Relaxed point defects in Cu2SiMgS4 (I-4)

Each is one defect in a periodic cell, named by the atoms that it adds and removes. Nearby atoms may have rearranged, and its site needn't be the most stable one. Unless it was free, the lattice is the bulk crystal's, which may come from another functional.

S in place of one Cu atom (Cu11Mg6S25Si6, charge +1), loosely relaxed in r2SCAN:
48
Lattice="2.6458 -7.9374 -5.3236 2.6458 7.9374 -5.3236 7.9374 -2.6458 5.3236" pbc="T T T"
Cu 5.303 -2.659 -8.053
Mg 7.931 -0.074 -7.993
Cu 5.221 2.654 -7.963
S 4.106 -3.933 -6.575
S 6.469 -1.324 -6.59
S 4.079 1.258 -6.582
S 2.994 -7.355 -5.647
Si 5.402 -5.157 -5.441
Si 5.293 -0.022 -5.357
Cu 7.945 -2.622 -5.341
Si 5.362 5.173 -5.304
Si 10.444 0.104 -5.233
Cu 7.936 2.633 -5.243
S 4.008 -6.337 -4.157
S 11.776 -4.214 -4.061
S 6.627 -4.084 -4.087
S 4.012 -1.221 -4.137
S 9.232 -1.178 -4.058
S 6.581 1.139 -4.095
S 3.995 4.048 -4.12
Mg 10.545 -2.706 -2.681
Mg 5.289 -2.639 -2.659
Cu 2.739 -0.006 -2.719
Mg 5.321 2.625 -2.68
Cu 7.927 -5.321 -2.648
Cu 7.887 -0.022 -2.611
Cu 7.943 5.299 -2.582
Mg 10.549 2.638 -2.549
S 8.947 -9.021 -1.278
S 1.688 -1.47 -1.3
S 6.652 -6.6 -1.232
S 3.898 -4.046 -1.236
S 9.083 -3.971 -1.219
S 6.72 -1.381 -1.192
S 3.849 1.35 -1.242
S 9.075 1.304 -1.195
S 6.727 3.917 -1.206
Cu 10.551 -5.285 -0.001
Si 7.922 -2.672 0.023
Cu 5.258 -0.043 0.016
Cu 10.558 -0.043 -0.012
Si 7.871 2.584 0.05
S 3.961 -1.514 1.246
S 9.243 -1.501 1.242
S 6.558 1.379 1.245
S 9.195 -6.711 1.256
S 6.641 -3.841 1.305
Mg 7.993 0.016 2.639

S in place of one Mg atom (Cu12Mg5S25Si6, charge +2), loosely relaxed in r2SCAN:
48
Lattice="2.6458 -7.9374 -5.3236 2.6458 7.9374 -5.3236 7.9374 -2.6458 5.3236" pbc="T T T"
Cu 5.33 -2.643 -8.11
S 4.115 -3.956 -6.564
S 6.454 -1.34 -6.617
S 4.111 1.298 -6.583
Si 5.315 -0.002 -5.38
Cu 2.657 -2.632 -5.302
Cu 7.897 -2.594 -5.323
Si 10.557 -0.014 -5.312
Si 5.224 -5.179 -5.231
S 3.911 4.153 -4.254
S 11.861 -4.072 -4.151
S 6.677 1.163 -4.229
S 3.955 -6.478 -4.13
S 4.02 -1.151 -4.105
S 9.263 -1.233 -4.092
S 6.594 -4.064 -4.045
Cu 7.87 -0.027 -2.757
Mg 5.269 -7.925 -2.673
Cu 2.638 -5.278 -2.662
Cu 7.927 -5.279 -2.625
Mg 10.573 -2.671 -2.631
Mg 5.295 -2.582 -2.623
Cu 2.795 0.126 -2.644
Cu 7.797 5.197 -2.625
S 5.263 2.55 -2.119
S 3.83 -3.928 -1.251
S 1.516 -1.237 -1.301
S 9.07 1.349 -1.292
S 9.025 -9.301 -1.247
S 6.743 -6.639 -1.222
S 9.116 -3.946 -1.184
S 6.78 -1.316 -1.191
S 6.634 3.904 -1.128
S 3.9 1.35 -1.039
Si 2.61 -2.623 -0.062
Cu 10.564 0.042 -0.073
Cu 5.299 -5.281 -0.022
Si 7.957 -2.63 0.039
Cu 5.319 -0.08 0.098
Si 7.961 2.557 0.06
S 9.228 -6.77 1.217
S 6.629 -3.817 1.248
S 3.909 -1.491 1.238
S 9.266 -1.418 1.243
S 6.637 1.442 1.3
Mg 7.972 -5.268 2.662
Mg 7.928 -0.053 2.732
Cu 7.922 -2.646 5.241

S in place of one Mg atom (Cu12Mg5S25Si6, charge -2), loosely relaxed in r2SCAN:
48
Lattice="2.6458 -7.9374 -5.3236 2.6458 7.9374 -5.3236 7.9374 -2.6458 5.3236" pbc="T T T"
Cu 5.293 -2.617 -7.999
S 6.529 -1.253 -6.577
S 4.134 1.312 -6.575
S 4.026 -3.834 -6.497
Si 5.422 -5.242 -5.535
Cu 8.026 -2.654 -5.368
Cu 2.668 -7.853 -5.306
Si 5.387 0.072 -5.311
Cu 7.866 2.638 -5.32
Cu 2.686 2.678 -5.342
Si 5.242 5.305 -5.333
S 4 -6.346 -4.169
S 3.98 4.164 -4.157
S 6.653 -4.097 -4.146
S 11.918 -4.04 -4.104
S 4.077 -1.176 -4.115
S 9.297 -1.145 -4.122
S 6.508 1.296 -4.042
Mg 5.258 -7.873 -2.764
Cu 2.654 -5.255 -2.695
Cu 7.95 -5.277 -2.674
Mg 5.341 -2.666 -2.7
Mg 10.61 -2.604 -2.687
Cu 2.634 -0.204 -2.691
Cu 7.894 0.069 -2.739
Mg 10.488 2.617 -2.66
Cu 7.994 5.233 -2.601
S 3.95 2.484 -2
S 9.142 -9.167 -1.272
S 6.724 -6.607 -1.259
S 3.829 -3.886 -1.266
S 1.356 -1.371 -1.26
S 6.836 -1.383 -1.256
S 6.77 3.891 -1.269
S 9.164 -3.933 -1.246
S 9.101 1.321 -1.207
S 3.842 0.736 -0.818
Si 7.931 -7.897 -0.042
Cu 10.547 -5.219 0.046
Si 7.993 -2.653 0.002
Si 7.954 2.723 -0.032
Cu 5.607 -0.146 0.189
S 9.193 -6.706 1.224
S 6.644 -3.826 1.189
S 9.307 -1.482 1.235
S 3.938 -1.519 1.279
S 6.75 1.498 1.296
Mg 8.073 0.04 2.679

S in place of one Mg atom (Cu12Mg5S25Si6, charge -4), loosely relaxed in r2SCAN:
48
Lattice="2.6458 -7.9374 -5.3236 2.6458 7.9374 -5.3236 7.9374 -2.6458 5.3236" pbc="T T T"
Cu 5.389 -2.336 -8.053
Cu 5.215 2.652 -7.854
S 3.99 -3.438 -6.66
S 6.617 -1.245 -6.469
S 4.072 1.274 -6.432
Si 5.039 -5.465 -6.018
Cu 2.698 -7.783 -5.329
Cu 7.948 -2.812 -5.256
Si 5.41 0.049 -5.251
Cu 2.681 2.735 -5.269
Cu 7.881 2.658 -5.31
S 6.485 -4.295 -4.293
S 11.906 -3.972 -4.204
S 3.976 4.287 -4.161
S 4.115 -1.21 -4.075
S 9.332 -1.204 -4.08
S 6.57 1.284 -4.027
S 3.857 -6.504 -3.875
Cu 7.877 -5.296 -2.801
Mg 5.398 -2.816 -2.797
Mg 5.285 -7.887 -2.696
Cu 2.65 -0.176 -2.73
Cu 7.917 0.009 -2.716
Mg 10.665 -2.678 -2.626
Mg 10.523 2.637 -2.643
Cu 7.983 5.252 -2.576
S 4.077 2.452 -2.158
S 9.148 -9.133 -1.275
S 9.085 -3.948 -1.273
S 6.773 -1.418 -1.276
S 1.378 -1.318 -1.276
S 6.76 -6.604 -1.213
S 3.825 -3.862 -1.247
S 9.114 1.32 -1.216
S 6.779 3.885 -1.247
S 3.971 0.717 -1.005
Si 7.945 -7.912 -0.001
Si 2.625 -2.557 -0.014
Si 7.961 -2.643 -0.022
Si 7.953 2.703 -0.012
Cu 10.486 -5.146 0.072
Cu 5.634 -0.09 0.186
S 6.643 -3.822 1.211
S 9.263 -1.493 1.211
S 9.216 -6.718 1.264
S 3.985 -1.469 1.278
S 6.823 1.439 1.338
Mg 8.265 0.044 2.86

S in place of one Mg atom (Cu12Mg5S25Si6, charge +1, atomic moments summing to 0.8 μB), loosely relaxed in r2SCAN:
48
Lattice="2.6458 -7.9374 -5.3236 2.6458 7.9374 -5.3236 7.9374 -2.6458 5.3236" pbc="T T T"
Cu 5.338 -2.674 -8.106
Mg 7.918 -0.005 -7.994
S 4.115 -3.972 -6.572
S 6.454 -1.353 -6.625
S 4.108 1.289 -6.606
Si 5.325 0.003 -5.393
Cu 2.662 -2.626 -5.311
Cu 7.869 -2.563 -5.271
Si 10.561 -0.005 -5.323
Si 5.225 -5.198 -5.238
S 6.657 1.166 -4.255
S 3.914 4.132 -4.284
S 3.96 -6.484 -4.115
S 11.872 -4.085 -4.131
S 9.276 -1.199 -4.081
S 4.015 -1.141 -4.118
S 6.578 -4.07 -4.036
Cu 7.846 -0.013 -2.758
Cu 2.637 -5.273 -2.668
Cu 7.936 -5.276 -2.632
Mg 10.567 -2.669 -2.649
Mg 5.287 -2.566 -2.638
Cu 2.805 0.136 -2.632
Cu 7.798 5.185 -2.605
S 5.3 2.575 -2.045
S 3.831 -3.911 -1.273
S 1.516 -1.228 -1.308
S 9.061 1.362 -1.307
S 9.039 -9.303 -1.242
S 6.747 -6.644 -1.243
S 9.114 -3.941 -1.197
S 6.77 -1.313 -1.194
S 6.635 3.931 -1.065
S 3.907 1.343 -1.013
Si 2.594 -2.633 -0.067
Cu 10.558 0.021 -0.106
Cu 5.292 -5.275 -0.043
Si 7.947 -2.63 0.03
Cu 5.322 -0.103 0.14
Si 7.971 2.567 0.062
S 9.234 -6.759 1.205
S 6.625 -3.822 1.244
S 9.268 -1.422 1.228
S 3.895 -1.517 1.25
S 6.647 1.439 1.299
Mg 7.975 -5.264 2.661
Mg 7.931 -0.06 2.719
Cu 7.928 -2.65 5.261

S in place of one Mg atom (Cu12Mg5S25Si6, charge -1, atomic moments summing to 0.8 μB), loosely relaxed in r2SCAN:
48
Lattice="2.6458 -7.9374 -5.3236 2.6458 7.9374 -5.3236 7.9374 -2.6458 5.3236" pbc="T T T"
Cu 5.312 -2.605 -8.033
S 4.032 -3.854 -6.552
S 6.522 -1.254 -6.581
S 4.131 1.313 -6.584
Si 5.394 -5.187 -5.496
Cu 8.018 -2.635 -5.36
Cu 2.655 -7.866 -5.307
Si 5.376 0.071 -5.32
Cu 7.864 2.624 -5.305
Cu 2.691 2.673 -5.348
Si 5.261 5.29 -5.341
S 4.02 -6.353 -4.186
S 3.979 4.165 -4.166
S 6.641 -4.074 -4.123
S 11.894 -4.049 -4.112
S 4.06 -1.194 -4.139
S 9.282 -1.139 -4.111
S 6.483 1.292 -4.034
Mg 5.264 -7.868 -2.742
Cu 2.666 -5.268 -2.694
Cu 7.94 -5.28 -2.667
Mg 5.334 -2.642 -2.681
Mg 10.596 -2.6 -2.686
Cu 2.684 -0.142 -2.664
Cu 7.895 0.096 -2.737
Mg 10.527 2.62 -2.662
Cu 7.973 5.23 -2.615
S 4.062 2.515 -1.902
S 9.126 -9.192 -1.258
S 3.84 -3.897 -1.264
S 6.859 -1.385 -1.254
S 6.753 3.908 -1.262
S 6.727 -6.605 -1.249
S 9.167 -3.945 -1.245
S 1.394 -1.34 -1.246
S 9.109 1.336 -1.216
S 3.863 0.732 -0.887
Si 7.922 -7.904 -0.032
Cu 10.554 -5.25 0.029
Si 7.999 -2.671 0.006
Si 7.942 2.711 -0.042
Cu 5.575 -0.195 0.192
S 9.212 -6.725 1.221
S 6.652 -3.836 1.198
S 9.3 -1.471 1.241
S 3.936 -1.518 1.278
S 6.698 1.491 1.257
Mg 8.003 0.025 2.663

S in place of one Mg atom (Cu12Mg5S25Si6, charge -3, atomic moments summing to 0.6 μB), relaxed in r2SCAN:
48
Lattice="2.6458 -7.9374 -5.3236 2.6458 7.9374 -5.3236 7.9374 -2.6458 5.3236" pbc="T T T"
Cu 5.322 -2.533 -8.02
Cu 5.221 2.651 -7.93
S 4 -3.733 -6.595
S 6.547 -1.257 -6.545
S 4.076 1.297 -6.489
Si 5.374 -5.261 -5.669
Cu 2.67 -7.84 -5.284
Cu 8.018 -2.669 -5.316
Si 5.383 0.053 -5.294
Cu 7.866 2.64 -5.336
Cu 2.661 2.707 -5.28
Si 5.24 5.329 -5.332
S 6.617 -4.095 -4.166
S 11.902 -4.023 -4.127
S 4.086 -1.221 -4.13
S 9.318 -1.142 -4.111
S 6.53 1.281 -4.05
S 3.986 4.198 -4.145
S 3.898 -6.424 -4.011
Mg 5.241 -7.882 -2.751
Cu 7.924 -5.253 -2.705
Mg 5.356 -2.685 -2.697
Mg 10.628 -2.609 -2.675
Cu 2.651 -0.244 -2.706
Cu 7.895 0.053 -2.727
Mg 10.493 2.61 -2.656
S 4.092 2.445 -2.035
S 9.158 -9.151 -1.273
S 6.737 -6.606 -1.261
S 3.812 -3.877 -1.262
S 9.16 -3.938 -1.252
S 1.341 -1.363 -1.262
S 6.798 3.94 -1.262
S 6.846 -1.398 -1.244
S 9.094 1.323 -1.199
S 3.933 0.65 -0.98
Si 7.944 -7.889 -0.039
Cu 10.535 -5.22 0.029
Si 8.006 -2.66 0.003
Si 7.944 2.735 -0.033
Cu 5.618 -0.152 0.186
S 9.205 -6.705 1.231
S 6.65 -3.836 1.185
S 3.947 -1.504 1.279
S 9.295 -1.496 1.266
S 6.729 1.504 1.275
Cu 5.372 -2.676 2.704
Mg 8.069 0.07 2.674

S in place of one Si atom (Cu12Mg6S25Si5, charge +2), loosely relaxed in r2SCAN:
48
Lattice="2.6458 -7.9374 -5.3236 2.6458 7.9374 -5.3236 7.9374 -2.6458 5.3236" pbc="T T T"
Cu 5.314 -2.64 -7.986
Cu 5.229 2.619 -8.014
S 4.094 -4.002 -6.553
S 4.039 1.42 -6.602
S 6.469 -1.399 -6.53
Si 5.285 -5.302 -5.328
Cu 7.964 -2.654 -5.325
S 5.294 -0.043 -5.325
Cu 7.945 2.641 -5.299
S 3.983 -6.484 -4.095
S 6.593 -4.119 -4.104
S 11.896 -4.102 -4.101
S 3.915 -1.248 -4.068
S 9.271 -1.175 -4.095
S 3.99 4.127 -4.095
S 6.716 1.238 -4.035
Mg 5.298 -7.948 -2.682
Cu 7.93 -5.297 -2.664
Mg 10.563 -2.659 -2.682
Cu 2.69 -0.048 -2.662
Mg 5.328 -2.686 -2.631
Cu 7.915 0.049 -2.628
Mg 5.281 2.663 -2.642
S 9.127 -9.249 -1.231
S 6.747 -6.648 -1.242
S 3.821 -3.966 -1.233
S 9.121 -3.959 -1.232
S 1.464 -1.338 -1.233
S 6.763 -1.343 -1.218
S 3.831 1.341 -1.229
S 9.131 1.353 -1.215
S 6.761 3.96 -1.237
Si 7.932 -7.956 -0.028
Cu 10.569 -5.299 0.022
Si 7.949 -2.651 -0.001
Si 2.663 -2.633 -0.015
Cu 0.006 -0.003 -0.006
Cu 5.293 0.007 -0.004
Cu 10.574 0.016 -0.011
Si 7.924 2.654 0.013
S 9.229 -6.754 1.222
S 6.634 -3.832 1.224
S 3.96 -1.465 1.216
S 9.249 -1.469 1.232
S 6.628 1.464 1.222
Mg 7.921 -0.007 2.65
Mg 7.937 -5.28 2.661
Cu 5.3 -2.636 2.66

S in place of one Si atom (Cu12Mg6S25Si5, charge +1, atomic moments summing to 0.8 μB), loosely relaxed in r2SCAN:
48
Lattice="2.6458 -7.9374 -5.3236 2.6458 7.9374 -5.3236 7.9374 -2.6458 5.3236" pbc="T T T"
Cu 5.29 -0.001 -10.644
Cu 5.32 -2.654 -7.984
Cu 5.231 2.642 -8.02
S 4.097 -4.005 -6.557
S 6.522 -1.413 -6.562
S 3.987 1.444 -6.646
Si 5.287 -5.303 -5.329
Cu 7.964 -2.676 -5.323
S 5.298 -0.058 -5.339
Si 10.571 -0.012 -5.345
S 3.981 -6.478 -4.095
S 6.59 -4.121 -4.099
S 11.893 -4.104 -4.085
S 9.261 -1.176 -4.109
S 3.997 4.105 -4.091
S 3.894 -1.28 -4.04
S 6.734 1.264 -4.017
Mg 5.295 -7.943 -2.681
Cu 7.934 -5.297 -2.663
Mg 10.555 -2.645 -2.689
Mg 5.316 -2.679 -2.634
Cu 2.663 -0.047 -2.649
Cu 7.935 0.046 -2.626
Mg 5.297 2.65 -2.643
S 9.121 -9.246 -1.229
S 6.747 -6.645 -1.245
S 3.825 -3.963 -1.23
S 9.121 -3.951 -1.237
S 1.453 -1.349 -1.216
S 6.759 -1.34 -1.226
S 3.832 1.339 -1.23
S 9.138 1.361 -1.21
S 6.769 3.951 -1.228
Cu 5.311 -5.282 0.027
Cu 10.568 -5.302 0.009
Si 2.659 -2.648 -0.004
Si 7.95 -2.641 -0.008
Cu 5.295 0.005 0
Cu 10.571 0.023 -0.011
Si 7.934 2.65 0.014
S 9.219 -6.741 1.209
S 6.648 -3.82 1.226
S 3.957 -1.463 1.22
S 9.248 -1.465 1.232
S 6.634 1.461 1.227
Mg 7.937 -5.284 2.66
Cu 5.299 -2.639 2.658
Mg 7.923 -0.011 2.653

Cu in place of one S atom (Cu13Mg6S23Si6, charge +1), relaxed in r2SCAN:
48
Lattice="2.6458 -7.9374 -5.3236 2.6458 7.9374 -5.3236 7.9374 -2.6458 5.3236" pbc="T T T"
Cu 5.371 -2.629 -7.97
Cu 5.02 2.828 -7.631
S 4.176 -3.989 -6.574
S 6.549 -1.227 -6.611
S 4.061 1.203 -6.521
Cu 7.928 -2.649 -5.356
Si 10.552 -0.05 -5.357
Si 5.301 -5.336 -5.282
Cu 2.727 -2.646 -5.348
Si 5.338 -0.038 -5.304
Cu 2.665 2.637 -5.341
Si 5.329 5.313 -5.252
Cu 3.286 -5.972 -4.451
S 11.87 -4.167 -4.063
S 6.63 -4.11 -4.099
S 4.038 -1.221 -4.08
S 9.281 -1.206 -4.104
S 6.611 1.18 -4.09
S 4.009 4.091 -4.096
Mg 5.059 -7.655 -2.887
Cu 7.946 -5.304 -2.664
Mg 5.356 -2.659 -2.651
Mg 10.538 -2.704 -2.674
Cu 2.718 0.017 -2.662
Cu 7.94 -0.02 -2.648
Mg 5.304 2.632 -2.642
S 6.754 -6.683 -1.276
S 9.157 1.338 -1.253
S 9.223 -9.229 -1.214
S 9.135 -3.998 -1.201
S 3.888 -3.918 -1.164
S 6.776 -1.361 -1.192
S 1.525 -1.327 -1.209
S 3.867 1.324 -1.196
S 6.781 3.947 -1.235
Cu 10.417 5.046 -0.169
Cu 5.353 -5.337 0.004
Si 7.967 -2.672 0.013
Cu 5.292 -0.041 0.04
Si 7.937 2.611 -0.025
S 9.357 -6.857 1.19
S 9.281 -1.486 1.232
S 6.647 1.441 1.216
S 6.674 -3.867 1.254
S 3.903 -1.391 1.328
Mg 8.014 0.032 2.616
Mg 8.028 -5.317 2.667
Cu 5.345 -2.641 2.664

Cu in place of one S atom (Cu13Mg6S23Si6, charge -1), loosely relaxed in r2SCAN:
48
Lattice="2.6458 -7.9374 -5.3236 2.6458 7.9374 -5.3236 7.9374 -2.6458 5.3236" pbc="T T T"
Mg 7.405 0.301 -8.177
Cu 5.425 -2.41 -8.06
Cu 5.251 2.335 -7.68
S 4.216 -3.812 -6.779
S 6.555 -1.252 -6.483
S 3.954 1.208 -6.284
Si 5.265 -5.253 -5.482
Cu 2.723 -2.691 -5.384
Cu 7.976 2.569 -5.352
Cu 8.015 -2.636 -5.29
Si 5.298 -0.075 -5.228
Cu 3.546 -6.082 -4.391
S 6.657 -4.105 -4.185
S 11.799 -4.13 -4.11
S 9.348 -1.182 -4.072
S 6.63 1.146 -4.064
S 4.014 4.17 -4.091
S 4.021 -1.298 -4.019
Cu 7.907 -5.317 -2.682
Mg 5.355 -2.801 -2.661
Cu 2.702 -0.015 -2.663
Mg 5.356 2.694 -2.725
Mg 10.625 -2.649 -2.624
Cu 7.955 -0.053 -2.62
S 3.924 1.388 -1.359
S 6.755 -6.724 -1.28
S 6.791 3.977 -1.266
S 9.242 -9.243 -1.196
S 3.815 -3.99 -1.2
S 9.124 -3.982 -1.221
S 6.73 -1.399 -1.211
S 1.482 -1.312 -1.207
S 9.15 1.341 -1.24
Si 7.979 -7.949 -0.02
Si 7.936 -2.685 0.01
Si 2.693 -2.597 0.028
Cu 5.235 -0.011 -0.027
Si 7.904 2.619 -0.034
Cu 10.507 0.067 0.136
Cu 10.544 5.135 0.062
S 9.397 -6.873 1.24
S 6.647 -3.889 1.249
S 6.609 1.422 1.181
S 9.197 -1.504 1.284
S 3.855 -1.326 1.305
Mg 8.05 -5.343 2.647
Cu 5.323 -2.566 2.608
Mg 7.977 0.075 2.67

Cu in place of one S atom (Cu13Mg6S23Si6, charge -3), loosely relaxed in r2SCAN:
48
Lattice="2.6458 -7.9374 -5.3236 2.6458 7.9374 -5.3236 7.9374 -2.6458 5.3236" pbc="T T T"
Cu 5.473 0.067 -10.373
Mg 7.346 0.371 -8.186
Cu 5.309 -2.396 -8.023
Cu 5.948 2.222 -7.032
S 4.13 -3.86 -6.781
S 6.54 -1.282 -6.476
S 4.028 1.243 -6.286
Cu 8.137 -2.617 -5.361
Cu 7.923 2.508 -5.402
Si 5.107 -5.226 -5.295
Si 5.293 -0.108 -5.221
Cu 2.598 2.722 -5.214
S 6.788 -4.068 -4.284
S 11.843 -4.113 -4.238
S 9.4 -1.163 -4.124
Cu 3.419 -5.82 -4.034
S 4.008 -1.325 -4.002
S 6.587 1.135 -4.023
S 3.957 4.21 -4.03
Mg 5.168 -3.169 -2.802
Cu 7.926 -5.325 -2.742
Mg 10.784 -2.592 -2.725
Cu 2.636 -0.037 -2.665
Mg 5.223 2.64 -2.681
Cu 7.933 -0.126 -2.642
S 6.806 3.907 -1.365
S 9.186 -9.326 -1.303
S 6.793 -6.701 -1.3
S 9.18 -3.919 -1.327
S 6.639 -1.509 -1.328
S 9.171 1.295 -1.312
S 3.764 1.382 -1.285
S 1.339 -1.287 -1.225
S 3.799 -3.716 -0.937
Si 8.047 -7.959 -0.119
Cu 10.618 -5.293 -0.106
Si 7.917 -2.693 -0.089
Cu 5.186 -0.051 -0.088
Si 7.926 2.583 -0.086
Si 2.561 -2.401 0.14
S 6.615 1.362 1.104
S 9.503 -6.942 1.154
S 6.688 -3.93 1.187
S 9.176 -1.508 1.203
S 3.792 -1.2 1.409
Cu 5.295 -2.575 2.513
Mg 8.126 -5.426 2.561
Mg 7.939 0.013 2.649

Cu in place of one S atom (Cu13Mg6S23Si6, charge -2, atomic moments summing to 0.4 μB), loosely relaxed in r2SCAN:
48
Lattice="2.6458 -7.9374 -5.3236 2.6458 7.9374 -5.3236 7.9374 -2.6458 5.3236" pbc="T T T"
Cu 5.384 -0.025 -10.512
Mg 7.388 0.301 -8.216
Cu 5.388 -2.421 -8.061
Cu 5.836 2.118 -7.142
S 4.164 -3.828 -6.791
S 6.542 -1.284 -6.479
S 3.968 1.226 -6.29
Si 5.107 -5.232 -5.354
Cu 7.903 2.498 -5.424
Cu 8.048 -2.64 -5.307
Si 5.283 -0.089 -5.247
S 6.675 -4.085 -4.206
S 11.843 -4.112 -4.185
Cu 3.393 -5.919 -4.135
S 9.371 -1.172 -4.109
S 4.013 4.178 -4.083
S 3.997 -1.301 -4.024
S 6.584 1.14 -4.039
Cu 7.901 -5.314 -2.704
Mg 5.356 -2.81 -2.695
Mg 10.7 -2.622 -2.692
Cu 2.666 -0.021 -2.66
Mg 5.259 2.649 -2.672
Cu 7.966 -0.065 -2.649
S 9.194 -9.317 -1.282
S 6.764 -6.73 -1.311
S 9.139 -3.931 -1.286
S 9.17 1.338 -1.281
S 3.791 1.396 -1.281
S 6.78 3.938 -1.305
S 6.716 -1.385 -1.225
S 1.411 -1.323 -1.233
S 3.853 -3.831 -1.118
Si 8.013 -7.969 -0.103
Cu 10.619 -5.305 -0.111
Si 7.922 2.614 -0.058
Si 7.93 -2.683 -0.023
Cu 5.186 0.008 -0.035
Si 2.654 -2.51 0.056
Cu 10.509 0.079 0.119
S 9.465 -6.934 1.137
S 6.669 -3.933 1.201
S 6.614 1.416 1.152
S 9.185 -1.497 1.255
S 3.827 -1.279 1.353
Cu 5.304 -2.616 2.548
Mg 8.113 -5.414 2.568
Mg 7.941 0.046 2.668

Cu in place of one Mg atom (Cu13Mg5S24Si6, charge -1), relaxed in r2SCAN:
48
Lattice="2.6458 -7.9374 -5.3236 2.6458 7.9374 -5.3236 7.9374 -2.6458 5.3236" pbc="T T T"
Cu 5.309 -2.641 -8.002
Mg 7.937 -0.013 -7.992
S 4.105 -3.989 -6.559
S 6.473 -1.28 -6.537
S 4.103 1.306 -6.544
Si 5.332 -5.306 -5.374
Cu 7.958 -2.675 -5.357
Cu 2.66 -2.64 -5.32
Si 5.311 0.036 -5.283
Cu 7.908 2.618 -5.29
Cu 2.677 2.677 -5.285
Si 5.278 5.251 -5.28
S 4.016 -6.477 -4.116
S 6.589 -4.1 -4.102
S 11.869 -4.109 -4.116
S 3.989 -1.178 -4.084
S 9.283 -1.193 -4.107
S 6.534 1.243 -4.022
S 4.05 4.055 -4.018
Cu 2.66 -5.303 -2.663
Cu 7.933 -5.295 -2.669
Mg 5.283 -2.65 -2.662
Mg 10.6 -2.645 -2.667
Cu 7.927 0.01 -2.685
Cu 5.29 2.641 -2.672
Mg 10.582 2.637 -2.651
Cu 2.652 0.014 -2.613
Cu 7.918 5.258 -2.639
S 3.894 1.412 -1.302
S 6.687 3.877 -1.301
S 9.124 -9.237 -1.242
S 6.744 -6.638 -1.225
S 3.836 -3.952 -1.221
S 9.129 -3.945 -1.236
S 1.464 -1.37 -1.211
S 6.754 -1.352 -1.232
S 9.129 1.337 -1.223
Si 7.937 -7.943 -0.01
Si 7.938 -2.648 -0.002
Cu 0.005 0 0.001
Cu 5.254 0.027 -0.026
Si 7.901 2.66 -0.049
S 9.24 -6.757 1.225
S 6.642 -3.839 1.229
S 3.957 -1.46 1.224
S 9.242 -1.471 1.233
S 6.634 1.454 1.216
Mg 7.946 0.009 2.647

Cu in place of one Si atom (Cu13Mg6S24Si5, charge -3), relaxed in r2SCAN:
48
Lattice="2.6458 -7.9374 -5.3236 2.6458 7.9374 -5.3236 7.9374 -2.6458 5.3236" pbc="T T T"
Cu 5.265 0.009 -10.576
Cu 5.354 -2.688 -8.005
Mg 7.865 -0.073 -7.954
S 4.094 -4.008 -6.566
S 6.519 -1.389 -6.626
S 4.057 1.38 -6.642
Cu 7.906 -2.652 -5.409
Si 5.288 -5.288 -5.329
Cu 2.656 -2.618 -5.293
Cu 5.289 0.005 -5.287
Si 10.536 -0.009 -5.337
Si 5.301 5.246 -5.321
Cu 7.952 2.646 -5.228
S 3.992 -6.45 -4.077
S 6.585 -4.103 -4.095
S 9.259 -1.212 -4.13
S 4.022 4.047 -4.111
S 11.862 -4.123 -4.04
S 3.879 -1.25 -4.014
S 6.701 1.251 -4.007
Cu 7.927 -5.297 -2.665
Cu 2.591 -5.239 -2.671
Mg 5.233 -2.592 -2.71
Cu 7.987 0.036 -2.653
Mg 5.364 2.596 -2.693
Mg 10.607 2.614 -2.665
Cu 7.934 5.283 -2.67
Mg 10.615 -2.556 -2.63
Cu 2.59 -0.072 -2.623
S 6.727 -6.649 -1.261
S 9.122 -3.926 -1.259
S 9.121 -9.243 -1.23
S 3.867 -3.947 -1.221
S 1.405 -1.373 -1.153
S 6.776 -1.344 -1.249
S 3.815 1.353 -1.245
S 9.163 1.364 -1.177
S 6.763 3.942 -1.206
Cu 10.612 -0.042 -0.062
Si 7.961 -2.628 -0.013
Cu 5.293 0.001 -0.032
Si 7.959 2.659 0
S 9.205 -6.734 1.15
S 6.684 -3.816 1.235
S 3.955 -1.456 1.207
S 9.242 -1.447 1.236
S 6.64 1.453 1.219
Mg 7.938 -0.007 2.659

Cu in place of one Si atom (Cu13Mg6S24Si5, charge -2, atomic moments summing to 0.9 μB), relaxed in r2SCAN:
48
Lattice="2.6458 -7.9374 -5.3236 2.6458 7.9374 -5.3236 7.9374 -2.6458 5.3236" pbc="T T T"
Cu 5.266 0.01 -10.583
Cu 5.354 -2.687 -8.004
Mg 7.89 -0.038 -7.974
S 4.075 1.35 -6.656
S 4.091 -4.004 -6.565
S 6.501 -1.355 -6.646
Cu 7.896 -2.625 -5.416
Cu 2.695 2.596 -5.389
Si 5.291 -5.283 -5.332
Cu 2.648 -2.632 -5.292
Cu 5.292 0.003 -5.279
Si 10.544 -0.006 -5.341
Si 5.3 5.255 -5.317
Cu 7.957 2.65 -5.235
S 3.992 -6.447 -4.087
S 6.58 -4.091 -4.097
S 11.868 -4.129 -4.052
S 9.256 -1.205 -4.128
S 4.023 4.045 -4.095
S 3.875 -1.258 -4.014
S 6.712 1.244 -4.01
Cu 7.926 -5.29 -2.672
Cu 2.597 -5.248 -2.677
Mg 5.231 -2.6 -2.688
Mg 5.365 2.583 -2.676
Cu 7.936 5.285 -2.667
Mg 10.596 -2.587 -2.647
Cu 2.592 -0.066 -2.621
Cu 7.989 0.03 -2.64
S 6.735 -6.64 -1.255
S 9.119 -3.933 -1.255
S 9.121 -9.246 -1.226
S 3.855 -3.955 -1.212
S 1.407 -1.373 -1.154
S 6.767 -1.341 -1.241
S 3.813 1.349 -1.243
S 9.171 1.36 -1.182
S 6.757 3.948 -1.208
Si 7.957 -2.631 -0.014
Cu 5.288 0.001 -0.024
Si 7.951 2.651 0.005
S 9.207 -6.742 1.169
S 6.676 -3.811 1.235
S 3.952 -1.458 1.216
S 9.249 -1.449 1.23
S 6.637 1.451 1.221
Mg 7.958 -5.307 2.653
Mg 7.936 -0.013 2.66
